Relaxed structures: monolayer PtTe2 on Ru(0001)

The learned potential PET-MAD placed the sheet on the contact. DFT then relaxed the sheet and the contact's outer planes.

The sheet on a slab of the contact (Pt4Ru45Te8), relaxed in r2SCAN+rVV10:
57
Lattice="7.9172 0 0 -3.9586 6.8565 0 0 0 27.9261" pbc="T T F"
Ru 0 0 7.024
Ru 2.639 0 7.024
Ru 5.278 0 7.024
Ru -1.319 2.285 7.024
Ru 1.319 2.285 7.024
Ru 3.959 2.285 7.024
Ru -2.639 4.571 7.024
Ru 0 4.571 7.024
Ru 2.639 4.571 7.024
Ru 0 1.524 9.104
Ru 2.639 1.524 9.104
Ru 5.278 1.524 9.104
Ru -1.32 3.809 9.104
Ru 1.319 3.809 9.104
Ru 3.959 3.809 9.104
Ru -2.639 6.095 9.104
Ru 0 6.095 9.104
Ru 2.639 6.095 9.104
Ru 0 0 11.27
Ru 2.639 0 11.27
Ru 5.278 0 11.27
Ru -1.319 2.285 11.27
Ru 1.319 2.285 11.27
Ru 3.959 2.285 11.27
Ru -2.639 4.571 11.27
Ru 0 4.571 11.27
Ru 2.639 4.571 11.27
Ru 0 1.524 13.433
Ru 2.639 1.524 13.433
Ru 5.278 1.524 13.433
Ru -1.32 3.809 13.433
Ru 1.319 3.809 13.433
Ru 3.959 3.809 13.433
Ru -2.639 6.095 13.433
Ru 0 6.095 13.433
Ru 2.639 6.095 13.433
Ru 2.645 0.004 15.522
Ru 5.278 0 15.53
Ru 7.911 0.004 15.522
Ru 1.319 2.285 15.533
Ru 3.958 2.278 15.522
Ru 6.597 2.278 15.522
Ru -2.639 4.571 15.508
Ru 0.006 4.575 15.522
Ru 2.632 4.574 15.522
Te 5.274 2.281 17.909
Te -0.664 5.71 17.908
Te 3.294 5.71 17.909
Te 1.315 2.281 18.122
Pt 1.315 6.852 19.327
Pt -0.679 3.432 19.458
Pt 3.309 3.432 19.458
Pt -2.644 6.836 19.458
Te 3.341 1.111 20.826
Te 7.207 1.111 20.826
Te 1.315 4.62 20.825
Te 5.274 4.567 20.862

The sheet on a slab of the contact (Pt4Ru54Te8), relaxed in r2SCAN+rVV10:
66
Lattice="7.9172 0 0 -3.9586 6.8565 0 0 0 30.0862" pbc="T T F"
Ru 0 1.524 7.026
Ru 2.639 1.524 7.026
Ru 5.278 1.524 7.026
Ru -1.32 3.809 7.026
Ru 1.319 3.809 7.026
Ru 3.959 3.809 7.026
Ru -2.639 6.095 7.026
Ru 0 6.095 7.026
Ru 2.639 6.095 7.026
Ru 0 0 9.111
Ru 2.639 0 9.111
Ru 5.278 0 9.111
Ru -1.319 2.285 9.111
Ru 1.319 2.285 9.111
Ru 3.959 2.285 9.111
Ru -2.639 4.571 9.111
Ru 0 4.571 9.111
Ru 2.639 4.571 9.111
Ru 0 1.524 11.25
Ru 2.639 1.524 11.25
Ru 5.278 1.524 11.25
Ru -1.32 3.809 11.25
Ru 1.319 3.809 11.25
Ru 3.959 3.809 11.25
Ru -2.639 6.095 11.25
Ru 0 6.095 11.25
Ru 2.639 6.095 11.25
Ru 0 0 13.444
Ru 2.639 0 13.444
Ru 5.278 0 13.444
Ru -1.319 2.285 13.444
Ru 1.319 2.285 13.444
Ru 3.959 2.285 13.444
Ru -2.639 4.571 13.444
Ru 0 4.571 13.444
Ru 2.639 4.571 13.444
Ru 0 1.524 15.59
Ru 2.639 1.524 15.59
Ru 5.278 1.524 15.59
Ru -1.32 3.809 15.59
Ru 1.319 3.809 15.59
Ru 3.959 3.809 15.59
Ru -2.639 6.095 15.59
Ru 0 6.095 15.59
Ru 2.639 6.095 15.59
Ru 0.008 0.003 17.678
Ru 2.639 0 17.687
Ru 5.27 0.003 17.679
Ru -1.32 2.285 17.689
Ru 1.321 2.277 17.678
Ru 3.957 2.277 17.678
Ru -2.633 4.576 17.678
Ru -0.007 4.576 17.678
Ru 2.639 4.571 17.666
Te 2.637 2.284 20.067
Te 0.659 5.71 20.067
Te 4.614 5.71 20.067
Te 6.596 2.283 20.28
Pt -1.322 6.853 21.479
Pt 0.673 3.434 21.609
Pt 4.601 3.434 21.608
Pt 2.637 6.836 21.609
Te 0.706 1.112 22.983
Te 4.567 1.111 22.982
Te -1.322 4.624 22.982
Te 2.637 4.568 23.015
